Relaxed structures: I-4 Zr3Te(101) on Fd-3m C(110)

1 cell of Zr3Te(101) on 8 of C(110), with [11-1] along [3-3-2]; the film is strained by +3.7% and −4.2% in the plane and +0.4% along its normal. The learned potential PET-MAD placed the film on the substrate, for up to three pairs of terminations. DFT then relaxed up to 6 Å on each side of the interface, with the rest of the substrate held and the rest of the film rigid, and the same atoms of each slab alone.

The strained slab of I-4 Zr3Te(101) alone (12 Te and 36 Zr atoms), relaxed in r2SCAN+rVV10:
48
Lattice="-7.5494 -3.5588 0 5.0329 -7.1176 0 0 0 28" pbc="T T F"
Te -3.667 -3.442 6.744
Zr 4.136 -6.437 6.896
Zr -6.102 -4.673 7.743
Zr -1.009 -8.564 7.751
Zr -1.582 -1.966 8.162
Zr -1.882 -5.314 8.26
Zr 1.586 -6.561 8.358
Te 0.664 -3.847 8.646
Zr -3.904 -7.606 8.994
Zr -4.251 -3.24 9.698
Zr -2.765 -10.214 9.759
Zr -0.73 -7.425 10.428
Te 2.333 -8.078 10.656
Zr -5.95 -5.643 10.911
Te -2.968 -5.629 10.945
Zr -1.127 -3.447 11.118
Zr 1.537 -5.398 11.491
Te -1.054 -9.852 12.004
Zr -3.43 -7.899 12.635
Zr -0.835 -0.63 12.883
Zr 1.168 -8.526 13.242
Zr -0.949 -5.929 13.263
Zr -4.165 -4.489 13.328
Zr 1.23 -3.248 13.828
Te -1.681 -3.215 14.122
Zr 2.351 -5.944 14.676
Zr -1.606 -9.646 14.867
Zr -3.142 -6.756 15.468
Te -0.123 -7.322 15.664
Te -5.387 -4.954 15.994
Zr -0.832 -1.34 16.104
Zr -3.64 -2.679 16.291
Zr -0.943 -4.742 16.673
Te -3.513 -9.161 17.012
Zr 1.627 -3.628 17.689
Zr 1.722 -6.991 17.897
Zr -1.321 -7.723 18.374
Zr -3.49 -5.215 18.358
Zr -6.611 -3.808 18.484
Zr -1.177 -2.495 18.898
Te -4.09 -2.486 19.243
Zr -0.082 -5.228 19.75
Zr 3.518 -5.254 19.815
Zr 1.774 -2.591 20.482
Zr 1.646 -7.397 20.888
Te -2.696 -6.39 20.937
Zr -1.114 -8.814 21.106
Te -0.339 -0.603 21.25

The strained slab of I-4 Zr3Te(101) alone (12 Te and 36 Zr atoms), relaxed in r2SCAN+rVV10:
48
Lattice="-7.5494 -3.5588 0 5.0329 -7.1176 0 0 0 28" pbc="T T F"
Zr -1.04 -3.014 6.879
Te -6.995 -4.216 7.056
Te 0.146 -5.551 7.153
Zr 2.643 -7.087 7.339
Zr -2.814 -5.524 7.771
Zr 1.896 -3.228 7.998
Te -3.343 -2.473 8.306
Zr -2.783 -8.802 8.405
Zr -0.348 -7.547 9.295
Zr -5.291 -4.025 9.542
Zr -0.798 -1.207 9.746
Zr -1.075 -4.285 9.779
Zr 2.187 -5.728 9.893
Zr -3.278 -6.568 10.505
Te 1.371 -3.055 10.798
Zr -2.068 -9.281 11.353
Zr -3.524 -2.273 11.444
Zr 0.005 -6.511 12.086
Te 3.024 -7.078 12.282
Te -2.24 -4.71 12.613
Zr -5.234 -4.654 12.723
Zr -0.504 -2.434 12.92
Zr 2.217 -4.493 13.28
Te -0.425 -8.914 13.666
Zr -2.776 -6.949 14.332
Zr -2.697 -10.357 14.58
Zr 1.822 -7.576 14.938
Zr -0.295 -4.98 14.96
Zr -3.511 -3.54 15.024
Zr -5.665 -5.858 15.525
Te -1.026 -2.266 15.819
Zr 3.079 -4.972 16.42
Zr -0.988 -8.718 16.602
Zr -2.487 -5.89 17.149
Te 0.604 -6.402 17.295
Te -4.66 -4.037 17.655
Zr -0.124 -0.413 17.838
Zr -2.973 -1.727 18.102
Zr -0.232 -3.82 18.198
Te -2.882 -8.233 18.947
Zr -5.24 -6.248 19.353
Zr 2.27 -6.008 19.676
Zr -0.605 -6.789 19.849
Zr -2.595 -4.178 20.041
Zr -5.801 -2.934 19.991
Zr -0.638 -1.727 20.364
Te 1.48 -8.554 21.1
Zr 0.345 -4.296 21.148

The interface (176 C, 16 H, 12 Te and 36 Zr atoms), relaxed in r2SCAN+rVV10:
240
Lattice="-7.5494 -3.5588 0 5.0329 -7.1176 0 0 0 43.2" pbc="T T F"
H -2.518 -9.48 6.942
H -0.001 -9.48 6.942
H -3.775 -7.426 6.943
H -1.259 -7.426 6.943
H 1.258 -7.426 6.943
H 3.774 -7.426 6.943
H -5.034 -5.921 6.942
H -2.518 -5.921 6.942
H -0.001 -5.921 6.942
H 2.515 -5.921 6.942
H -6.292 -3.867 6.943
H -3.775 -3.867 6.943
H -1.259 -3.867 6.943
H 1.258 -3.867 6.943
H -2.518 -2.362 6.942
H -0.001 -2.362 6.942
C -2.517 -8.879 7.854
C 0 -8.879 7.854
C -3.775 -8.026 7.854
C -1.258 -8.026 7.854
C 1.258 -8.026 7.854
C -5.033 -5.32 7.854
C -2.517 -5.32 7.854
C 0 -5.32 7.854
C 2.516 -5.32 7.854
C -6.291 -4.468 7.854
C -3.775 -4.468 7.854
C -1.258 -4.468 7.854
C 1.258 -4.468 7.854
C -2.517 -1.761 7.854
C 0 -1.761 7.854
C -1.258 -0.909 7.854
C -2.517 -9.791 9.083
C -3.775 -7.115 9.082
C -1.259 -7.115 9.082
C 1.258 -7.115 9.082
C 3.774 -7.115 9.082
C -5.033 -6.232 9.083
C -2.517 -6.232 9.083
C 0 -6.232 9.083
C 2.516 -6.232 9.083
C -6.292 -3.556 9.082
C -3.775 -3.556 9.082
C -1.259 -3.556 9.082
C 1.258 -3.556 9.082
C -5.033 -2.673 9.083
C -2.517 -2.673 9.083
C 0 -2.673 9.083
C -2.516 -8.898 10.338
C 0 -8.898 10.338
C -3.775 -8.008 10.338
C -1.259 -8.008 10.338
C 1.258 -8.008 10.338
C -5.033 -5.339 10.338
C -2.516 -5.339 10.338
C 0 -5.339 10.338
C 2.517 -5.339 10.338
C -6.292 -4.449 10.338
C -3.775 -4.449 10.338
C -1.259 -4.449 10.338
C 1.258 -4.449 10.338
C -2.516 -1.78 10.338
C 0 -1.78 10.338
C -1.259 -0.89 10.338
C -2.516 -9.787 11.593
C -3.775 -7.118 11.593
C -1.258 -7.118 11.593
C 1.258 -7.118 11.593
C 3.775 -7.118 11.593
C -5.033 -6.228 11.593
C -2.517 -6.228 11.593
C 0 -6.228 11.593
C 2.517 -6.228 11.593
C -6.291 -3.559 11.593
C -3.775 -3.559 11.593
C -1.258 -3.559 11.593
C 1.258 -3.559 11.593
C -5.033 -2.669 11.593
C -2.516 -2.669 11.593
C 0 -2.669 11.593
C -2.516 -8.897 12.851
C 0 -8.897 12.851
C -3.775 -8.007 12.851
C -1.258 -8.007 12.851
C 1.258 -8.007 12.851
C -5.033 -5.338 12.851
C -2.516 -5.338 12.851
C 0 -5.338 12.851
C 2.517 -5.338 12.851
C -6.291 -4.449 12.851
C -3.775 -4.449 12.851
C -1.258 -4.449 12.851
C 1.258 -4.449 12.851
C -2.516 -1.779 12.851
C 0 -1.779 12.851
C -1.258 -0.89 12.851
C -2.516 -9.787 14.109
C -3.775 -7.118 14.109
C -1.258 -7.118 14.109
C 1.258 -7.118 14.109
C 3.775 -7.118 14.109
C -5.033 -6.228 14.109
C -2.517 -6.228 14.109
C 0 -6.228 14.109
C 2.517 -6.228 14.109
C -6.291 -3.559 14.109
C -3.775 -3.559 14.109
C -1.258 -3.559 14.109
C 1.258 -3.559 14.109
C -5.033 -2.669 14.109
C -2.516 -2.669 14.109
C 0 -2.669 14.109
C -2.516 -8.897 15.367
C 0 -8.897 15.367
C -3.775 -8.007 15.367
C -1.258 -8.007 15.367
C 1.258 -8.007 15.367
C -5.033 -5.338 15.367
C -2.516 -5.338 15.367
C 0 -5.338 15.367
C 2.517 -5.338 15.367
C -6.291 -4.449 15.367
C -3.775 -4.449 15.367
C -1.258 -4.449 15.367
C 1.258 -4.449 15.367
C -2.516 -1.779 15.367
C 0 -1.779 15.367
C -1.258 -0.89 15.367
C -2.516 -9.787 16.626
C -3.775 -7.118 16.626
C -1.258 -7.118 16.626
C 1.258 -7.118 16.626
C 3.775 -7.118 16.626
C -5.033 -6.228 16.626
C -2.517 -6.228 16.626
C 0 -6.228 16.626
C 2.517 -6.228 16.626
C -6.291 -3.559 16.626
C -3.775 -3.559 16.626
C -1.258 -3.559 16.626
C 1.258 -3.559 16.626
C -5.033 -2.669 16.626
C -2.516 -2.669 16.626
C 0 -2.669 16.626
C -2.516 -8.898 17.884
C -0.001 -8.892 17.878
C -3.776 -8.014 17.877
C -1.253 -8.012 17.875
C 1.26 -8.002 17.879
C -5.032 -5.337 17.895
C -2.515 -5.342 17.869
C 0 -5.326 17.884
C 2.519 -5.33 17.892
C -6.292 -4.458 17.883
C -3.775 -4.452 17.878
C -1.26 -4.446 17.884
C 1.26 -4.443 17.892
C -2.516 -1.778 17.88
C -0.002 -1.778 17.895
C -1.263 -0.89 17.887
C -2.518 -9.813 19.128
C -1.249 -7.099 19.146
C 1.263 -7.088 19.148
C -2.509 -6.253 19.125
C 0.004 -6.229 19.144
C -3.774 -3.54 19.144
C -2.516 -2.687 19.146
C -3.774 -7.096 19.169
C 3.768 -7.111 19.161
C -5.039 -6.246 19.194
C 2.52 -6.238 19.169
C -6.3 -3.565 19.157
C -1.259 -3.545 19.154
C 1.255 -3.548 19.174
C -5.042 -2.702 19.154
C -0.004 -2.675 19.161
C -3.757 -8.135 20.237
C -0.005 -8.805 20.266
C -1.243 -8.093 20.272
C 1.26 -8.062 20.296
C -2.516 -5.328 20.266
C 0.006 -5.266 20.331
C -3.779 -4.508 20.279
C -2.533 -1.762 20.317
C -2.501 -8.858 20.39
C -5.029 -5.252 20.368
C 2.528 -5.265 20.402
C -6.309 -4.494 20.372
C -1.278 -4.462 20.385
C 1.256 -4.452 20.429
C -1.289 -0.921 20.396
C -0.009 -1.771 20.452
Zr -2.664 -10.466 22.1
Zr -0.061 -3.343 22.233
Zr 2.209 -8.095 22.349
Te -0.055 -6.399 22.266
Zr -2.85 -4.877 22.281
Te -4.925 -2.938 22.597
Te -3.267 -7.553 23.365
Zr -5.568 -5.435 24.13
Zr 1.978 -5.318 24.167
Zr -1.191 -5.996 24.845
Zr -2.988 -3.354 24.844
Zr -1.372 -9.197 24.897
Zr -0.923 -0.805 25.106
Te 1.133 -7.825 25.523
Zr 0.151 -3.478 26.097
Zr -3.904 -7.176 26.286
Zr -5.421 -4.298 26.939
Te -2.397 -4.865 27.198
Te -2.623 -9.611 27.453
Zr 1.932 -5.997 27.563
Zr -0.887 -7.335 27.761
Zr -3.199 -2.276 28.121
Te 1.708 -3.139 28.507
Zr -0.643 -1.174 29.172
Zr -0.564 -4.582 29.421
Zr -3.594 -5.36 29.779
Zr -5.711 -2.764 29.8
Zr -3.895 -8.441 29.865
Zr 1.501 -7.2 30.365
Te -1.41 -7.167 30.659
Zr -2.409 -2.765 31.186
Zr 1.211 -2.923 31.384
Zr 4.65 -7.171 31.98
Te -4.804 -4.177 32.172
Te 2.463 -5.327 32.585
Zr -0.516 -5.307 32.653
Zr -3.316 -6.647 32.912
Zr -0.652 -8.715 33.107
Te -0.748 -2.475 33.508
Zr 1.943 -7.673 34.158
Zr -3.038 -3.785 34.595
Zr -6.071 -4.594 34.74
Zr -3.029 -9.187 34.969
Zr 1.141 -4.098 34.955
Zr -0.988 -6.579 35.241
Te -3.903 -6.402 35.899
Zr 0.034 -9.198 36.069
Zr -1.129 -1.706 36.19

The strained slab of I-4 Zr3Te(101) alone (12 Te and 36 Zr atoms), relaxed in r2SCAN+rVV10:
48
Lattice="-7.5494 -3.5588 0 5.0329 -7.1176 0 0 0 28" pbc="T T F"
Te 0.115 -5.731 6.885
Zr -2.756 -4.896 7.133
Te -5.177 -3.251 7.134
Zr 4.477 -7.011 7.564
Zr 1.829 -8.259 7.709
Te -3.313 -7.561 8.104
Zr -0.65 -3.082 8.164
Zr -5.663 -5.475 9.092
Zr 1.97 -5.408 9.196
Zr -1.1 -6.131 9.615
Zr -1.427 -9.309 9.691
Zr -3.198 -3.575 9.707
Zr -1.065 -0.91 10.307
Te 1.05 -7.972 10.501
Zr -3.839 -7.268 11.146
Zr 0.133 -3.623 11.108
Zr -5.396 -4.395 11.873
Te -2.354 -4.982 12.072
Te -2.569 -9.697 12.382
Zr 1.986 -6.083 12.492
Zr -0.833 -7.421 12.69
Zr -3.144 -2.362 13.05
Te 1.762 -3.224 13.436
Zr -0.589 -1.26 14.101
Zr -0.51 -4.668 14.35
Zr -3.54 -5.446 14.708
Zr -5.657 -2.849 14.729
Zr -3.84 -8.527 14.794
Zr 1.556 -7.286 15.294
Te -1.355 -7.253 15.588
Zr -2.354 -2.851 16.115
Zr 1.265 -3.008 16.313
Zr 4.705 -7.257 16.909
Te -4.749 -4.263 17.101
Te 2.518 -5.413 17.514
Zr -0.462 -5.392 17.582
Zr -3.261 -6.733 17.841
Zr -0.598 -8.8 18.036
Te -0.694 -2.561 18.437
Zr 1.998 -7.759 19.087
Zr -2.984 -3.87 19.524
Zr -6.017 -4.68 19.669
Zr -2.974 -9.273 19.898
Zr 1.196 -4.184 19.884
Zr -0.934 -6.664 20.17
Te -3.849 -6.488 20.828
Zr 0.088 -9.284 20.998
Zr -1.074 -1.792 21.119
